Relaxed crystal structures

Dy2B4O9 (P-1), relaxed in r2SCAN:
{"group": "P-1", "cell": {"a": 6.132, "b": 6.394, "c": 7.46, "alpha": 102.54, "beta": 97.26, "gamma": 102.51}, "sites": [["Dy", "2i", 0.0489, 0.0912, 0.2862], ["Dy", "2i", 0.387, 0.6764, 0.3586], ["B", "2i", 0.1251, 0.3562, 0.6506], ["B", "2i", 0.1611, 0.6819, 0.9264], ["B", "2i", 0.2318, 0.334, 0.9808], ["B", "2i", 0.4957, 0.1464, 0.1909], ["O", "2i", 0.0046, 0.79, 0.0205], ["O", "2i", 0.0373, 0.5368, 0.7479], ["O", "2i", 0.0805, 0.8183, 0.4458], ["O", "2i", 0.2635, 0.2628, 0.7887], ["O", "2i", 0.275, 0.5722, 0.0402], ["O", "2i", 0.2798, 0.4066, 0.5235], ["O", "2i", 0.3114, 0.8688, 0.8782], ["O", "2i", 0.3623, 0.2838, 0.1439], ["O", "2i", 0.4315, 0.045, 0.3254]]}
